Relaxed crystal structures

Sb2O2Se (I4/mmm), relaxed in r2SCAN:
{"group": "I4/mmm", "cell": {"a": 3.783, "c": 11.847}, "sites": [["Sb", "4e", 0, 0, 0.3529], ["O", "4d", 0, 0.5, 0.25], ["Se", "2a", 0, 0, 0]]}
